Relaxed structures: LaFeIrSi2

The Fe and Ir atoms of LaFeIrSi2 were arranged in different patterns on the sites that they share. All patterns used one cell of 15 atoms with 6 of these sites, and the atoms and the lattice relaxed.

LaFeIrSi2 (F222), I-4m2 order, relaxed in r2SCAN (VASP):
{"group": "F222", "cell": {"a": 5.801, "b": 5.803, "c": 10.123}, "sites": [["Fe", "4d", 0.25, 0.25, 0.75], ["Ir", "4c", 0.25, 0.25, 0.25], ["La", "4a", 0, 0, 0], ["Si", "8g", 0, 0, 0.3633]]}

LaFeIrSi2 (F222), I-4m2 order, relaxed in PBEsol (Quantum ESPRESSO):
{"group": "F222", "cell": {"a": 5.746, "b": 5.747, "c": 10.039}, "sites": [["Fe", "4d", 0.25, 0.25, 0.75], ["Ir", "4c", 0.25, 0.25, 0.25], ["La", "4a", 0, 0, 0], ["Si", "8g", 0, 0, 0.3664]]}

LaFeIrSi2 (F222), F222 order, relaxed in PBEsol (Quantum ESPRESSO):
{"group": "F222", "cell": {"a": 5.74, "b": 10.025, "c": 17.249}, "sites": [["Fe", "4d", 0.25, 0.25, 0.75], ["Fe", "8h", 0.25, 0.25, 0.5817], ["Ir", "4c", 0.25, 0.25, 0.25], ["Ir", "8h", 0.25, 0.25, 0.0838], ["La", "4b", 0, 0, 0.5], ["La", "8g", 0, 0, 0.1672], ["Si", "8f", 0, 0.133, 0], ["Si", "16k", 0.0182, 0.1359, 0.6663]]}

LaFeIrSi2 (C2), relaxed in PBEsol (Quantum ESPRESSO):
{"group": "C2", "cell": {"a": 5.742, "b": 17.242, "c": 5.775, "beta": 119.79}, "sites": [["Fe", "2b", 0, 0.4154, 0.5], ["Fe", "2b", 0, 0.7511, 0.5], ["Fe", "2b", 0, 0.917, 0.5], ["Ir", "2b", 0, 0.0828, 0.5], ["Ir", "2b", 0, 0.2516, 0.5], ["Ir", "2b", 0, 0.5821, 0.5], ["La", "2a", 0, 0.3346, 0], ["La", "2a", 0, 0.6684, 0], ["La", "2a", 0, 0.9971, 0], ["Si", "4c", 0.1291, 0.8365, 0.2776], ["Si", "4c", 0.1349, 0.4937, 0.2701], ["Si", "4c", 0.14, 0.1697, 0.2629]]}
